Relaxed structures: C2/m Pt3Si(110) on I-42d CuBS2(101)

4 cells of Pt3Si(110) on 4 of CuBS2(101), with [1-11] along [010]; the film is strained by +3.2% and −4.4% in the plane and +1.0% along its normal. The learned potential PET-MAD placed the film on the substrate, for up to three pairs of terminations. DFT then relaxed up to 6 Å on each side of the interface, with the rest of the substrate held and the rest of the film rigid, and the same atoms of each slab alone.

The interface (B40Cu40Pt72S80Si24), relaxed in r2SCAN+rVV10:
256
Lattice="-9.9487 0 0 0 -10.2938 0 0 0 48" pbc="T T F"
S -5.622 -5.206 6.956
S -0.648 -5.206 6.956
S -8.109 -0.059 6.956
S -3.135 -0.059 6.956
Cu -7.375 -6.34 7.107
Cu -2.4 -6.34 7.107
Cu -9.862 -1.193 7.107
Cu -4.887 -1.193 7.107
Cu -9.708 -9.085 7.928
Cu -4.734 -9.085 7.928
Cu -7.221 -3.938 7.928
Cu -2.246 -3.938 7.928
S -8.758 -7.156 8.476
S -3.783 -7.156 8.476
S -6.271 -2.009 8.476
S -1.296 -2.009 8.476
B -5.02 -5.646 8.722
B -0.045 -5.646 8.722
B -7.507 -0.499 8.722
B -2.533 -0.499 8.722
S -6.479 -9.219 9.293
S -1.505 -9.219 9.293
S -8.966 -4.072 9.293
S -3.992 -4.072 9.293
B -7.451 -7.633 9.854
B -2.477 -7.633 9.854
B -9.939 -2.486 9.854
B -4.964 -2.486 9.854
S -6.227 -6.168 10.165
S -1.253 -6.168 10.165
S -8.715 -1.021 10.165
S -3.74 -1.021 10.165
Cu -4.987 -9.599 10.936
Cu -0.012 -9.599 10.936
Cu -7.474 -4.452 10.936
Cu -2.5 -4.452 10.936
S -8.434 -8.029 11.48
S -3.46 -8.029 11.48
S -5.947 -2.882 11.48
S -0.973 -2.882 11.48
Cu -4.974 -6.441 12.024
Cu 0 -6.441 12.024
Cu -7.462 -1.294 12.024
Cu -2.487 -1.294 12.024
S -6.218 -9.873 12.798
S -1.244 -9.873 12.798
S -8.705 -4.726 12.798
S -3.731 -4.726 12.798
B -7.462 -8.413 13.113
B -2.487 -8.413 13.113
B -4.974 -3.266 13.113
B 0 -3.266 13.113
S -6.481 -6.826 13.657
S -1.507 -6.826 13.657
S -8.968 -1.679 13.657
S -3.994 -1.679 13.657
B -7.462 -5.239 14.201
B -2.487 -5.239 14.201
B -4.974 -0.092 14.201
B 0 -0.092 14.201
S -8.705 -8.926 14.515
S -3.731 -8.926 14.515
S -6.218 -3.779 14.515
S -1.244 -3.779 14.515
Cu -4.974 -7.211 15.29
Cu 0 -7.211 15.29
Cu -7.462 -2.064 15.29
Cu -2.487 -2.064 15.29
S -8.442 -5.624 15.834
S -3.468 -5.624 15.834
S -5.955 -0.477 15.834
S -0.981 -0.477 15.834
Cu -7.462 -9.184 16.379
Cu -2.487 -9.184 16.379
Cu -4.974 -4.037 16.379
Cu 0 -4.037 16.379
S -6.218 -7.47 17.153
S -1.244 -7.47 17.153
S -8.705 -2.323 17.153
S -3.731 -2.323 17.153
B -7.462 -6.009 17.468
B -2.487 -6.009 17.468
B -4.974 -0.863 17.468
B 0 -0.863 17.468
S -8.968 -9.569 18.012
S -3.994 -9.569 18.012
S -6.481 -4.422 18.012
S -1.507 -4.422 18.012
B -4.974 -7.982 18.556
B 0 -7.982 18.556
B -7.462 -2.835 18.556
B -2.487 -2.835 18.556
S -8.705 -6.522 18.87
S -3.731 -6.522 18.87
S -6.218 -1.375 18.87
S -1.244 -1.375 18.87
Cu -7.462 -9.954 19.645
Cu -2.487 -9.954 19.645
Cu -4.974 -4.808 19.645
Cu 0 -4.808 19.645
S -5.955 -8.367 20.189
S -0.981 -8.367 20.189
S -8.442 -3.22 20.189
S -3.468 -3.22 20.189
Cu -7.462 -6.78 20.734
Cu -2.487 -6.78 20.734
Cu -4.974 -1.633 20.734
Cu 0 -1.633 20.734
S -8.705 -10.213 21.508
S -3.731 -10.213 21.508
S -6.218 -5.066 21.508
S -1.244 -5.066 21.508
B -4.974 -8.753 21.823
B 0 -8.753 21.823
B -7.462 -3.606 21.823
B -2.487 -3.606 21.823
S -8.968 -7.165 22.367
S -3.994 -7.165 22.367
S -6.481 -2.018 22.367
S -1.507 -2.018 22.367
B -4.981 -5.576 22.91
B -0.001 -5.569 22.899
B -7.46 -0.426 22.895
B -2.496 -0.435 22.914
S -6.212 -9.273 23.226
S -8.713 -4.114 23.246
S -3.736 -4.12 23.242
S -1.244 -9.288 23.261
Cu -7.436 -7.545 23.947
Cu -2.483 -7.553 23.985
Cu -9.934 -2.369 24.031
Cu -4.988 -2.407 24.005
S -5.991 -5.94 24.515
S -0.991 -5.942 24.506
S -8.388 -0.768 24.534
S -3.472 -0.822 24.549
Cu -5.031 -9.571 25.106
Cu -2.508 -4.392 25.122
Cu -0.113 -9.602 25.207
Cu -7.57 -4.408 25.176
S -8.773 -7.827 25.722
S -3.81 -7.836 25.788
S -6.264 -2.712 25.843
S -1.257 -2.688 25.873
B -5.004 -6.367 26.129
B -9.947 -6.348 26.104
B -7.363 -1.154 26.16
B -2.476 -1.235 26.164
S -4.006 -4.859 26.749
S -6.448 -9.845 26.823
S -1.606 -9.95 26.906
S -9.031 -4.781 26.88
B -7.583 -8.238 27.145
B -2.638 -8.256 27.223
B -5.026 -3.278 27.186
B -0.004 -3.001 27.31
S -8.786 -1.478 27.332
S -1.356 -6.81 27.382
S -6.43 -6.721 27.415
S -3.809 -1.801 27.445
Si -8.482 -8.586 28.991
Pt -5.337 -4.174 29.119
Pt -6.008 -9.587 29.234
Pt -3.33 -8.316 29.22
Pt -8.899 -5.325 29.227
Pt -0.322 -2.734 29.361
Pt -8.599 -0.556 29.447
Pt -1.474 -0.146 29.377
Pt -0.65 -7.612 29.476
Pt -5.775 -6.923 29.646
Pt -3.119 -2.6 29.581
Si -3.628 -5.971 29.66
Si -3.954 -0.414 29.657
Pt -1.521 -5.032 29.933
Si -7.599 -3.616 29.897
Pt -6.083 -1.787 30.057
Pt -8.329 -7.382 31.058
Si -1.179 -9.026 31.411
Pt -3.625 -4.572 31.592
Pt -8.499 -2.243 31.649
Pt -3.425 -9.759 31.746
Pt -6.237 -9.028 31.84
Pt -8.974 -9.879 31.905
Pt -4.064 -7.204 31.877
Pt -9.132 -4.882 31.926
Pt -6.359 -4.053 31.947
Si -1.349 -3.765 31.949
Pt -1.304 -1.417 31.887
Si -6.36 -6.355 31.969
Pt -1.291 -6.752 32.08
Pt -4.138 -2.034 32.055
Si -6.447 -1.012 32.229
Pt -9.915 -2.97 33.935
Si -9.883 -0.642 33.922
Si -4.896 -8.308 33.954
Pt -9.86 -8.189 33.963
Pt -7.141 -7.379 33.966
Si -9.847 -5.887 34.024
Pt -4.909 -5.518 33.967
Pt -2.106 -4.814 34.005
Si -4.871 -3.226 34.002
Pt -4.903 -0.311 34.026
Pt -2.084 -9.97 34.108
Pt -7.098 -2.269 34.111
Pt -7.7 -9.952 34.416
Pt -2.726 -7.378 34.416
Pt -7.7 -4.805 34.416
Pt -2.726 -2.231 34.416
Pt -0.134 -9.987 36.135
Pt -5.109 -7.413 36.135
Pt -0.134 -4.84 36.135
Pt -5.109 -2.267 36.135
Pt -5.714 -9.977 36.521
Pt -0.74 -7.404 36.521
Pt -5.714 -4.831 36.521
Pt -0.74 -2.257 36.521
Pt -2.932 -9.263 36.593
Si -7.936 -9 36.604
Pt -7.906 -6.69 36.593
Si -2.961 -6.426 36.604
Pt -2.932 -4.116 36.593
Si -7.936 -3.853 36.604
Pt -7.906 -1.543 36.593
Si -2.961 -1.279 36.604
Pt -6.463 -8.181 38.506
Pt -1.489 -5.608 38.506
Pt -6.463 -3.034 38.506
Pt -1.489 -0.461 38.506
Pt -8.632 -10.038 38.617
Pt -3.658 -7.464 38.617
Pt -8.632 -4.891 38.617
Pt -3.658 -2.317 38.617
Pt -4.452 -10.049 38.885
Pt -9.426 -7.476 38.885
Pt -4.452 -4.902 38.885
Pt -9.426 -2.329 38.885
Si -1.582 -8.514 39.123
Si -6.556 -5.941 39.123
Si -1.582 -3.367 39.123
Si -6.556 -0.794 39.123
Pt -2.697 -9.883 40.975
Pt -9.869 -9.216 41.015
Pt -7.672 -7.309 40.975
Pt -4.894 -6.643 41.015
Pt -2.697 -4.736 40.975
Pt -9.869 -4.069 41.015
Pt -7.672 -2.163 40.975
Pt -4.894 -1.496 41.015
Pt -7.027 -9.867 41.098
Si -4.866 -8.955 41.075
Pt -2.053 -7.294 41.098
Si -9.841 -6.381 41.075
Pt -7.027 -4.72 41.098
Si -4.866 -3.808 41.075
Pt -2.053 -2.147 41.098
Si -9.841 -1.234 41.075
